Relaxed structures: amorphous B31Si30Zn27Al12 oxide

A learned potential made each cell by melting and quenching, and DFT then relaxed it at 0 K.

A cell of the glass, with its volume free (Al5B13O62Si12Zn11), relaxed in r2SCAN+rVV10:
103
Lattice="10.6921 0 0 0 10.6921 0 0 0 10.6921" pbc="T T T"
O 7.234 3.812 0.05
O 1.449 10.654 0.008
O 7.264 1.442 0.104
O 2.422 2.407 0.117
O 4.82 4.859 0.064
Zn 1.813 8.601 0.105
O 4.05 0.388 0.242
O 0.074 4.065 0.262
O 6.958 6.372 0.445
O 3.739 8.548 0.751
O 9.812 1.091 0.856
Al 1.533 3.518 1.05
O 0.878 7.252 1.005
Si 6.87 7.873 0.952
Si 8.246 1.108 1.331
Si 4.344 4.423 1.538
Al 9.882 6.782 1.465
O 8.44 8.093 1.624
O 2.714 4.704 1.676
O 4.74 2.913 1.905
O 7.828 10.335 1.89
Zn 9.55 3.549 1.962
Zn 3.834 1.212 2.138
O 5.872 8.021 2.242
B 8.705 9.361 2.229
O 9.322 5.34 2.3
Si 4.301 8.377 2.267
O 8.157 2.27 2.471
O 0.725 2.848 2.476
O 5.249 5.326 2.543
Zn 1.634 6.329 2.473
Zn 6.316 2.558 3.033
O 3.381 7.257 3.018
O 9.725 9.572 3.081
O 4.131 9.693 3.191
O 2.328 1.219 3.318
O 10.619 7.188 3.258
O 5.42 0.897 3.403
B 1.108 1.865 3.377
B 5.158 10.381 3.865
Si 5.94 5.518 4.004
Si 10.444 8.521 4.144
Zn 9.133 5.767 4.241
O 7.295 6.263 4.178
B 3.492 6.456 4.161
O 0.343 1.473 4.428
O 2.284 5.863 4.417
O 6.052 3.917 4.507
O 4.665 6.265 4.782
O 1.037 9.121 4.865
O 7.828 0.18 5.04
O 5.696 9.749 4.971
Zn 1.841 0.26 5.146
O 9.258 8.094 5.195
Zn 9.479 0.955 5.356
O 10.541 5.319 5.428
B 6.982 10.032 5.573
B 6.625 3.422 5.725
Si 1.37 5.43 5.786
O 6.093 2.264 6.208
O 3.679 2.4 6.199
O 7.728 3.978 6.212
O 2.063 4.054 6.278
B 3.387 3.721 6.478
B 9.171 7.754 6.523
B 4.866 1.788 6.554
Zn 4.593 9.004 6.679
O 7.117 9.246 6.711
O 2.894 10.042 6.655
O 1.803 6.641 6.813
O 0.153 0.14 6.875
O 4.349 4.565 6.897
B 6.92 7.873 6.882
O 9.59 2.071 7.027
O 8.021 7.1 6.962
O 5.634 7.402 7.004
Zn 1.101 9.095 7.023
O 4.819 0.632 7.25
O 10.128 8.064 7.395
Al 8.556 3.374 7.647
B 10.343 1.116 7.673
B 3.611 0.033 7.839
Al 4.965 5.902 7.81
Si 2.083 6.681 8.441
O 9.555 4.448 8.541
O 2.794 0.929 8.592
O 4.147 9.588 8.639
O 7.453 2.556 8.718
O 6.337 5.409 8.732
O 3.644 6.579 8.708
O 1.511 8.149 8.916
O 10.472 1.166 9.046
O 1.201 5.521 9.147
Zn 10.022 7.935 9.269
Si 10.419 5.066 9.7
B 7.305 2.609 10.024
Si 2.704 0.979 10.187
Si 10.509 0.218 10.344
Si 6.369 5.122 10.287
O 9.626 6.371 10.346
Al 4.753 9.549 10.257
O 9.838 9.481 10.313
O 6.351 8.914 10.541

A cell of the glass, with its volume free (Al4B12O59Si12Zn11), relaxed in r2SCAN+rVV10:
98
Lattice="10.8621 0 0 0 10.8621 0 0 0 10.8621" pbc="T T T"
O 4.699 9.23 0.144
O 3.517 1.651 0.262
Si 4.338 2.991 0.3
Si 10.67 4.901 0.306
B 6.054 9.505 0.252
O 9.786 9.674 0.353
Al 7.433 3.488 0.488
O 5.861 2.849 0.714
Zn 8.29 10.808 0.73
Zn 4.314 7.402 0.804
O 3.746 4.275 1.142
O 1.144 4.418 1.094
O 6.889 8.786 1.111
Al 0.449 10.072 1.124
O 9.706 5.719 1.257
O 2.571 6.559 1.795
O 8.327 3.887 1.934
Si 2.464 4.902 1.854
O 7.535 6.202 1.924
O 1.088 8.713 1.968
B 8.661 5.311 2.155
O 0.449 0.493 2.327
Si 6.819 7.595 2.253
O 5.228 7.316 2.445
O 7.98 0.472 2.511
Si 1.579 7.495 2.8
Zn 7.941 2.23 3.072
O 0.379 6.526 3.242
O 2.242 2.239 3.279
O 2.445 4.567 3.453
Si 1.372 0.882 3.553
O 9.151 5.444 3.634
O 7.317 8.206 3.675
Zn 7.568 10.112 3.829
B 2.4 3.352 4.019
O 2.446 10.602 3.958
O 6.962 3.467 4.114
B 10.21 6.202 4.062
O 2.434 7.943 4.111
Zn 5.576 7.231 4.508
O 5.072 5.452 4.576
O 4.621 9.238 4.68
Si 2.988 9.313 4.744
O 9.103 2.018 4.803
O 0.487 1.286 4.901
Si 5.833 4.14 4.997
Zn 8.672 3.978 5.066
B 9.958 1.068 5.16
O 2.421 3.269 5.442
O 10.32 6.568 5.405
O 4.759 2.993 5.466
O 6.832 10.598 5.493
Si 5.68 9.626 5.93
O 9.703 10.762 5.854
O 10.347 4.319 6.073
B 3.616 3.047 6.165
O 6.841 4.545 6.294
B 10.726 5.621 6.315
O 2.62 9.445 6.331
Zn 0.713 2.869 6.382
O 6.132 8.112 6.354
O 4.754 10.248 7.124
B 6.246 5.248 7.3
B 3.443 9.949 7.334
O 0.667 5.947 7.369
Si 9.382 10.528 7.437
O 3.447 2.858 7.492
O 4.931 5.192 7.566
Zn 7.537 7.947 7.6
O 9.066 8.999 7.844
O 8.464 0.787 8.053
O 0.569 2.278 8.103
O 7.082 6.04 8.057
O 0.062 10.777 8.231
O 5.447 1.981 8.524
B 4.427 2.773 8.483
O 2.905 10.133 8.555
B 0.091 1.285 8.788
Si 1.084 6.546 8.812
O 0.652 8.117 8.943
Zn 6.914 0.999 9.069
Al 4.145 5.468 9.088
O 2.643 6.29 9.117
Al 1.282 9.724 9.067
O 4.162 3.704 9.589
Si 6.945 6.194 9.737
O 7.784 7.555 9.784
Zn 9.476 8.422 9.845
O 0.16 5.88 9.944
O 10.446 1.315 10.059
O 5.309 6.382 10.099
O 7.436 4.788 10.238
B 9.607 2.324 10.434
O 10.022 3.596 10.505
O 6.668 10.524 10.454
Zn 3.499 10.732 10.59
O 8.298 2.015 10.731
O 1.589 10.252 10.679

A cell of the glass, with its volume free (Al5B13O62Si12Zn11), relaxed in r2SCAN+rVV10:
103
Lattice="10.8807 0 0 0 10.8807 0 0 0 10.8807" pbc="T T T"
O 10.444 4.2 0.081
Al 2.78 5.8 0.146
B 9.124 3.662 0.172
B 2.853 10.325 0.199
O 9.784 0.742 0.329
Zn 4.1 2.461 0.8
O 9.099 9.119 0.796
B 6.572 0.903 1.023
O 8.314 4.072 1.147
O 7.5 7.009 1.08
O 3.719 9.908 1.145
O 3.422 4.431 1.239
O 1.165 2.682 1.342
Si 9.101 10.657 1.357
O 10.046 6.672 1.495
Si 8.862 7.755 1.609
O 7.547 0.186 1.654
O 5.503 1.364 1.681
O 3.495 6.602 1.732
B 3.712 5.293 2.233
Zn 3.757 8.373 2.291
O 3.061 1.804 2.432
Zn 9.287 5.045 2.382
B 1.792 2.243 2.503
Zn 4.213 0.262 2.706
O 9.83 10.54 2.852
O 8.702 8.229 3.223
O 4.031 4.901 3.485
O 6.244 6.305 3.517
O 1.039 2.308 3.641
O 4.086 9.552 3.714
Si 9.581 9.422 3.98
O 9.251 5.403 4.168
Si 5.085 5.732 4.404
Zn 7.715 6.897 4.543
O 0.022 8.691 4.598
B 1.303 2.04 4.968
O 4.156 6.843 5.2
Zn 4.797 8.758 5.214
O 6.722 8.408 5.284
O 8.808 10.025 5.315
B 9.093 5.1 5.479
O 2.31 2.867 5.565
O 5.645 4.754 5.604
O 0.685 1.093 5.656
O 6.366 10.877 5.84
O 7.262 2.396 6.072
O 9.417 3.881 6.062
Si 0.534 8.249 6.067
Si 7.379 9.623 6.07
O 4.593 1.744 6.219
O 8.502 6.109 6.218
O 2.135 8.596 6.244
Zn 2.798 6.42 6.349
O 0.484 6.653 6.341
Si 6.125 1.388 6.598
Si 3.393 2.683 6.707
Zn 10.252 0.445 6.751
B 5.271 4.882 6.887
Si 8.417 3.039 7.044
O 10.575 9.14 7.136
O 4.455 9.122 7.204
O 4.205 4.064 7.317
B 0.695 5.818 7.537
O 1.969 5.326 7.582
Si 2.871 9.238 7.613
O 7.381 9.354 7.657
O 9.241 1.811 7.757
O 5.696 5.828 7.755
O 2.266 10.689 7.903
O 7.658 4.021 8.08
Zn 8.637 5.765 8.1
O 6.309 1.406 8.226
O 2.789 2.426 8.206
O 10.602 5.632 8.423
Al 5.799 9.134 8.423
B 10.631 9.396 8.542
O 2.555 8.177 8.779
O 10.314 10.696 8.763
Al 2.059 1.046 9.097
Al 3.462 3.967 9.084
Si 5.412 6.247 9.321
B 6.071 0.701 9.412
O 0.172 8.413 9.363
O 5.384 10.455 9.443
O 5.662 7.786 9.461
Al 9.754 1.374 9.55
O 3.921 5.701 9.634
O 0.611 2.05 9.651
Zn 6.729 3.323 9.742
O 8.577 6.462 9.899
B 1.602 8.303 9.904
O 4.779 3.169 9.961
O 8.748 2.808 10.077
O 2.01 4.228 10.152
Zn 10.556 6.451 10.334
O 6.456 5.521 10.357
O 6.711 1.222 10.522
O 2.92 0.76 10.585
O 1.573 7.017 10.643
O 1.838 9.532 10.608
Si 0.871 3.248 10.771
B 7.545 6.336 10.763

A cell of the glass, with its volume free (Al5B11O58Si12Zn10), relaxed in r2SCAN+rVV10:
96
Lattice="10.7461 0 0 0 10.7461 0 0 0 10.7461" pbc="T T T"
Si 10.273 2.607 0.101
Zn 5.584 5.918 0.072
O 2.999 0.138 0.168
O 0.174 4.09 0.219
O 0.452 1.373 0.333
Al 4.953 3.116 0.323
O 5.216 9.457 0.364
O 3.451 4.104 0.585
O 8.776 8.79 0.646
O 5.194 1.442 0.756
O 6.148 4.281 0.881
Zn 7.986 4.372 0.909
Si 0.183 5.523 1.024
Si 4.421 8.15 1.059
O 1.167 9.347 1.141
O 9.069 2.746 1.27
O 8.712 0.473 1.453
O 9.389 5.661 1.744
O 5.551 7.354 1.906
B 8.484 1.682 1.975
Si 8.629 9.684 1.991
Al 2.645 4.264 2.142
O 3.301 8.634 2.108
B 2.038 9.187 2.148
O 1.265 5.354 2.185
O 2.123 2.703 2.735
O 7.222 9.436 2.688
O 9.829 9.426 3.05
O 7.739 1.905 3.074
Al 6.552 7.948 3.199
O 8.037 4.24 3.308
Si 8.811 5.658 3.335
O 3.615 5.062 3.369
O 1.73 9.574 3.436
O 0.175 1.005 3.613
O 7.808 6.84 3.625
B 7.526 3.051 3.82
Si 1.16 2.26 3.915
Si 0.262 10.151 3.855
O 0.186 3.53 4.295
O 10.074 5.728 4.359
B 0.366 4.853 4.539
O 5.586 8.363 4.688
O 6.837 2.984 4.941
Si 3.198 5.046 4.892
Zn 3.678 8.172 5.069
O 1.539 5.343 5.154
O 1.959 1.816 5.272
O 0.178 9.722 5.408
O 3.489 3.617 5.573
O 3.868 6.247 5.769
B 2.845 2.514 6.033
O 2.083 8.298 6.038
B 0.734 8.628 5.99
O 7.92 9.268 6.037
Si 6.427 8.622 6.109
Al 6.82 2.819 6.637
O 10.709 7.698 6.646
O 6.753 7.174 6.786
Zn 1.529 6.537 6.928
O 5.386 9.57 6.946
Zn 5.358 5.918 7.003
Zn 8.824 7.709 6.97
O 6.671 1.143 7.189
O 5.62 3.96 7.218
O 3.044 2.126 7.326
O 8.277 3.507 7.256
Zn 8.477 10.688 7.295
O 10.188 0.458 7.596
O 10.51 4.61 8.008
Si 5.955 10.683 8.037
B 2.007 1.934 8.194
O 1.982 5.308 8.321
B 1.046 4.307 8.372
B 0.343 0.052 8.459
Si 9.117 3.914 8.515
B 5.158 4.039 8.52
O 1.608 0.685 8.567
O 1.353 3.015 8.723
O 9.021 7.257 8.837
O 7.24 10.006 8.784
O 4.797 5.343 8.874
O 4.807 0.285 9.075
O 5.143 3.007 9.342
O 0.302 9.818 9.449
O 9.387 2.639 9.48
O 8.348 5.019 9.529
B 8.14 6.431 9.452
Zn 3.034 5.536 9.957
O 7.057 6.924 10.102
Zn 10.274 8.204 10.248
Zn 7.153 8.873 10.315
Si 4.551 0.219 10.688
O 0.494 6.652 10.712
O 3.93 7.107 10.689
Al 1.32 10.658 10.716

A cell of the glass, with its volume free (Al5B13O62Si12Zn11), relaxed in r2SCAN+rVV10:
103
Lattice="10.9263 0 0 0 10.9263 0 0 0 10.9263" pbc="T T T"
O 6.944 5.364 0.003
O 8.674 9.777 -0.001
O 9.635 4.788 0.071
O 6.304 9.231 0.083
Al 9.738 3.032 0.331
Zn 2.995 7.069 0.302
B 5.614 5.643 0.364
B 7.385 9.963 0.493
O 0.279 2.161 0.729
Si 8.203 4.94 0.91
O 5.061 4.841 1.318
O 8.303 3.321 1.384
Zn 5.006 9.605 1.468
O 7.198 10.845 1.498
O 3.533 10.65 1.724
B 1.048 2.335 1.852
O 2.971 6.907 2.118
O 8.19 5.948 2.172
B 2.445 0.091 2.338
O 2.062 1.481 2.258
Zn 8.55 0.004 2.73
O 0.849 3.368 2.681
B 4.102 7.034 2.8
O 4.879 8.205 2.828
Si 4.778 4.506 2.894
O 10.413 5.776 2.97
B 9.233 6.385 3.005
O 3.536 3.561 3.099
O 1.655 10.256 3.221
Zn 7.839 3.146 3.379
O 6.058 3.713 3.568
O 4.636 5.997 3.597
O 10 0.123 3.846
O 8.938 7.468 3.801
Al 10.89 4.392 3.901
O 7.634 9.435 3.938
Al 2.328 2.638 3.973
O 7.233 1.091 4.16
O 9.472 3.374 4.247
B 7.853 8.09 4.307
Si 0.619 10.856 4.332
O 0.986 1.493 4.593
Zn 5.205 8.476 4.639
Zn 5.524 2.272 4.777
O 1.528 3.966 4.923
Si 7.145 10.64 5.006
O 3.637 1.849 5.099
O 6.927 7.562 5.156
Zn 10.028 1.842 5.254
O 5.662 10.216 5.486
O 10.676 5.384 5.663
O 2.335 6.268 5.794
O 0.588 10.077 5.796
Si 1.278 5.054 6.085
O 4.061 8.359 6.246
O 8.252 10.511 6.19
O 7.386 4.618 6.474
O 6.149 2.301 6.572
Zn 6.707 6.384 6.614
Si 3.405 1.568 6.715
Zn 9.318 4.536 6.737
Si 3.368 7.004 6.78
O 1.902 1.031 6.873
O 9.601 2.482 7.024
O 4.646 5.995 7.152
Al 4.934 9.821 7.203
Si 1.065 10.665 7.268
O 4.314 0.482 7.422
O 3.195 3.037 7.43
Si 6.663 3.507 7.452
O 1.312 4.455 7.617
Si 7.981 10.14 7.749
O 6.537 9.455 7.912
O 2.034 9.599 8.035
B 2.015 3.3 8.123
B 4.531 5.035 8.197
O 2.497 7.042 8.169
O 10.911 0.294 8.322
O 9.377 5.779 8.325
O 9.114 9.133 8.349
Si 8.857 2.004 8.392
O 5.525 4.192 8.393
O 7.167 6.856 8.449
O 8.08 0.605 8.537
O 7.734 3.142 8.633
O 4.243 9.003 8.739
B 8.418 6.582 8.876
B 2.921 9.138 8.98
O 1.515 2.615 9.15
O 3.473 5.065 9.06
B 2.464 5.992 9.066
Zn 5.906 8.037 9.51
Al 0.53 1.296 9.755
O 9.776 2.122 9.755
Zn 10.698 5.903 9.78
Si 9.431 8.796 9.902
O 1.614 6.034 10.127
O 8.915 7.248 10.057
O 0.072 8.693 10.283
O 2.426 8.868 10.278
B 1.159 9.53 10.439
O 4.943 6.682 10.695
O 1.113 10.83 10.67

A cell of the glass, with its volume free (Al5B13O62Si12Zn11), relaxed in r2SCAN+rVV10:
103
Lattice="10.9992 0 0 0 10.9992 0 0 0 10.9992" pbc="T T T"
B 7.958 9.064 0.163
O 10.067 1.21 0.385
Zn 0.974 1.368 0.446
O 2.119 2.929 0.35
O 3.064 5.401 0.373
Al 8.496 0.279 0.843
O 9.451 3.757 0.757
B 5.675 8.484 0.812
Zn 6.009 1.795 0.943
O 7.036 8.284 1.047
O 9.105 9.581 1.013
O 4.083 1.278 1.093
O 0.653 8.457 1.091
B 6.005 4.443 1.304
O 5.53 5.644 1.806
O 4.881 8.897 1.825
O 1.934 0.624 1.992
Al 3.683 5.636 1.95
B 3.296 0.819 2.104
O 6.009 3.343 2.088
Zn 7.255 6.667 2.12
Al 10.329 8.888 2.08
Si 9.522 4.194 2.333
O 7.757 0.753 2.383
O 3.41 7.181 2.613
O 8.398 5.29 2.709
B 3.984 8.36 2.736
O 10.915 4.765 2.878
O 3.397 4.228 2.952
O 9.376 7.782 3.094
O 3.911 0.459 3.286
O 9.103 2.892 3.301
O 10.56 10.207 3.31
Zn 0.867 0.753 3.652
Si 8.19 1.591 3.675
Zn 1.633 4.03 3.791
Zn 5.019 3.961 3.801
O 7.085 7.691 3.804
B 8.277 8.311 3.812
O 3.641 9.141 3.831
B 3.364 10.435 4.007
B 9.476 10.427 4.16
Zn 9.665 6.043 4.274
O 0.775 2.39 4.47
O 8.513 9.51 4.475
O 9.277 0.723 4.578
O 6.982 1.962 4.661
O 2.356 10.75 4.927
O 6.346 4.401 5.053
O 2.099 5.244 5.22
Zn 10.225 3.079 5.27
Zn 6.524 6.378 5.286
O 0.248 7.265 5.341
O 10.504 4.899 5.733
O 4.769 6.789 5.729
O 8.357 6.598 5.826
Si 6.878 3.077 5.876
Si 0.851 5.803 5.973
O 0.313 9.504 6.073
B 10.748 8.251 6.166
Si 1.875 9.875 6.235
O 2.765 8.552 6.447
O 8.421 3.306 6.486
O 5.252 9.242 6.542
Si 4.22 7.872 6.699
O 5.838 2.571 6.956
B 8.646 7.24 6.983
O 9.745 8.078 7.065
B 6.103 9.956 7.151
O 1.088 6.183 7.543
O 1.988 10.868 7.499
O 6.914 10.663 7.772
O 7.76 7.169 8.04
Al 8.757 3.974 8.122
O 4.275 7.454 8.278
O 9.776 5.327 8.472
Zn 5.335 3.211 8.625
O 7.119 4.363 8.794
Si 0.244 5.811 8.882
Si 2.199 10.539 9.065
O 9.432 2.772 9.206
O 3.667 9.825 9.198
B 7.908 7.296 9.404
Zn 6.54 0.383 9.498
O 3.604 3.556 9.526
Si 3.927 8.271 9.63
O 1.101 4.681 9.662
O 1.014 9.615 9.676
O 2.249 0.892 9.91
O 5.225 1.649 9.903
O 0.137 7.111 9.853
B 6.997 5.028 9.985
O 8.37 8.418 9.978
O 7.482 6.267 10.248
O 2.628 7.783 10.424
Al 3.544 1.968 10.488
Si 2.429 4.268 10.466
O 5.253 8.231 10.543
Si 1.063 8.222 10.559
Si 9.208 2.507 10.749
O 7.27 10.337 10.904
O 7.757 1.777 10.974
O 6.375 4.314 10.982
